Relaxed structures from a DFT study of HfCl4 adsorbed on amorphous HfO2 with 6.7 OH per nm²

They can include metastable forms and reference structures, such as a clean host or a free molecule. Learned potentials proposed many of the starting structures, and made any amorphous part.

A slab (Cl4H14Hf29O63), relaxed in r2SCAN+rVV10 with the first 49 atoms held:
110
Lattice="11.0452 0 0 -0.3012 10.8186 0 0 0 34" pbc="T T F"
H 3.936 6.808 5
O 4.146 7.473 5.655
H 0.503 1.544 6.021
H 2.618 3.776 6.006
O 1.034 0.885 6.479
O 1.971 3.436 6.627
H 6.892 8.544 6.691
O 1.544 9.102 6.869
O 9.528 8.735 7.066
Hf 3.057 7.979 7.209
H 4.377 10.627 7.22
O 2.018 6.307 7.3
O 4.565 9.685 7.311
O 6.901 8.257 7.61
Hf -0.088 9.996 7.559
O 10.165 4.413 7.75
Hf 2.333 1.742 7.914
O 4.261 1.958 7.916
Hf 1.026 4.792 7.981
H 6.879 6.044 7.958
O 9.872 0.572 8.287
O 6.962 5.309 8.578
O 7.571 2.533 8.751
Hf 8.725 8.243 8.782
O 1.72 0.124 8.932
Hf 5.617 9.168 9.042
O 1.548 3.061 9.13
Hf 8.717 4.309 9.109
O 3.958 7.954 9.117
Hf 5.618 2.347 9.356
O 9.403 6.454 9.389
O 10.53 9.066 9.431
O 5.564 0.263 9.567
Hf 8.797 1.012 9.78
O 7.66 9.826 9.836
O 0.983 5.385 9.872
O 5.046 4.194 9.951
O 6.887 7.56 9.973
O 9.74 2.813 10.215
Hf 6.206 5.764 10.69
O 1.466 8.172 10.661
Hf 0.733 10.249 10.7
Hf -0.152 6.857 10.828
Hf 0.517 3.438 10.92
O 7.726 4.499 10.956
O 4.279 2.079 11.061
O 6.846 1.814 11.203
Hf 3.387 7.977 11.179
O 5.192 9.052 11.168
O 9.951 0.169 11.264
O 0.978 1.476 11.333
O 4.178 6.118 11.328
Hf 5.165 0.306 11.644
O 10.291 5.037 11.583
O 2.799 10.179 11.554
Hf 4.016 4.005 11.754
O 9.4 8.114 11.795
Hf 7.382 8.684 11.765
O 2.083 3.861 12.161
O 6.78 6.849 12.49
O 6.69 10.447 12.516
Hf 7.476 3.122 12.605
O 5.766 4.243 12.587
O 0.45 9.912 12.726
O 0.404 6.867 12.892
Hf 10.781 1.063 12.983
O -0.084 3.151 13.212
O 3.033 8.12 13.247
O 8.85 1.726 13.281
O 4.427 0.186 13.534
Hf 10.225 5.152 13.565
Hf 10.157 8.61 13.75
O 8.275 4.704 13.781
Hf 2.252 10.1 13.762
H 5.774 4.855 13.858
O 7.905 8.744 13.894
O 6.518 1.863 14.032
O 3.198 5.21 13.975
O 1.565 1.232 14.061
Hf 7.909 0.144 14.169
Hf 1.84 3.323 14.158
O 3.881 2.89 14.309
Hf 7.437 6.641 14.413
Hf 1.919 6.815 14.36
O 9.615 10.521 14.381
O 9.474 6.845 14.538
O 0.749 5.048 14.8
O 5.853 5.288 14.792
O 0.99 8.622 14.845
Hf 4.919 1.366 15.105
H 5.708 8.496 15.512
Hf 4.162 4.699 15.726
O 3.146 10.684 15.689
O 6.599 0.073 15.806
O 6.151 7.685 15.789
O 2.973 6.465 16.135
O 2.373 3.596 16.237
H 2.738 10.492 16.538
O 5.119 2.904 16.577
H 6.476 10.382 16.619
H 1.701 4.122 16.685
H 3.157 7.038 16.897
Cl 8.069 5.834 16.967
H 5.922 3.038 17.09
O 5.016 5.557 17.508
Hf 6.24 7.285 17.879
Cl 4.221 8.608 18.113
Cl 7.673 9.226 18.113
H 5.06 4.997 18.292
Cl 6.478 6.453 20.081

A slab (Cl4H14Hf29O63), relaxed in r2SCAN+rVV10 with the first 49 atoms held:
110
Lattice="11.0452 0 0 -0.3012 10.8186 0 0 0 34" pbc="T T F"
H 3.936 6.808 5
O 4.146 7.473 5.655
H 0.503 1.544 6.021
H 2.618 3.776 6.006
O 1.034 0.885 6.479
O 1.971 3.436 6.627
H 6.892 8.544 6.691
O 1.544 9.102 6.869
O 9.528 8.735 7.066
Hf 3.057 7.979 7.209
H 4.377 10.627 7.22
O 2.018 6.307 7.3
O 4.565 9.685 7.311
O 6.901 8.257 7.61
Hf -0.088 9.996 7.559
O 10.165 4.413 7.75
Hf 2.333 1.742 7.914
O 4.261 1.958 7.916
Hf 1.026 4.792 7.981
H 6.879 6.044 7.958
O 9.872 0.572 8.287
O 6.962 5.309 8.578
O 7.571 2.533 8.751
Hf 8.725 8.243 8.782
O 1.72 0.124 8.932
Hf 5.617 9.168 9.042
O 1.548 3.061 9.13
Hf 8.717 4.309 9.109
O 3.958 7.954 9.117
Hf 5.618 2.347 9.356
O 9.403 6.454 9.389
O 10.53 9.066 9.431
O 5.564 0.263 9.567
Hf 8.797 1.012 9.78
O 7.66 9.826 9.836
O 0.983 5.385 9.872
O 5.046 4.194 9.951
O 6.887 7.56 9.973
O 9.74 2.813 10.215
Hf 6.206 5.764 10.69
O 1.466 8.172 10.661
Hf 0.733 10.249 10.7
Hf -0.152 6.857 10.828
Hf 0.517 3.438 10.92
O 7.726 4.499 10.956
O 4.279 2.079 11.061
O 6.846 1.814 11.203
Hf 3.387 7.977 11.179
O 5.192 9.052 11.168
O 9.965 0.154 11.235
O 0.982 1.472 11.32
O 4.183 6.112 11.333
O 2.82 10.17 11.546
O 10.291 5.036 11.587
Hf 5.145 0.299 11.655
Hf 7.381 8.708 11.749
Hf 4.012 4.005 11.757
O 9.406 8.092 11.787
O 2.085 3.813 12.162
O 6.757 6.88 12.474
O 6.67 10.442 12.545
Hf 7.459 3.107 12.639
O 5.744 4.192 12.653
O 0.473 9.888 12.705
O 0.399 6.859 12.892
Hf 10.771 1.061 12.95
O 8.831 1.703 13.243
O 10.945 3.148 13.216
O 3.06 8.122 13.255
O 4.38 0.296 13.535
Hf 10.218 5.136 13.569
Hf 10.18 8.581 13.731
Hf 2.249 10.124 13.743
O 8.26 4.705 13.805
H 5.779 4.97 13.87
O 3.206 5.176 13.917
O 7.946 8.731 13.855
O 1.539 1.224 14.05
Hf 7.944 0.12 14.217
Hf 1.839 3.291 14.166
O 6.606 1.79 14.293
Hf 1.921 6.811 14.34
O 9.662 10.495 14.264
O 3.866 2.843 14.391
Hf 7.457 6.72 14.391
O 9.486 6.821 14.615
H 5.347 9.585 14.651
O 0.758 5.047 14.782
O 5.826 5.465 14.772
O 0.992 8.589 14.836
Hf 4.916 1.318 15.266
O 5.845 10.12 15.286
Hf 4.15 4.693 15.659
O 3.056 10.629 15.657
O 2.964 6.42 16.13
O 6.743 7.572 16.133
O 2.345 3.648 16.244
O 5.162 3.068 16.472
H 2.679 10.399 16.511
H 1.67 4.209 16.643
H 3.211 7.088 16.797
Cl 8.247 10.731 16.771
H 5.948 6.248 16.976
Hf 6.338 9.134 17.202
H 5.66 3.083 17.293
O 5.318 5.597 17.387
Cl 5.488 0.603 17.793
H 4.872 6.13 18.064
Cl 4.151 8.382 18.065
Cl 7.447 8.535 19.189
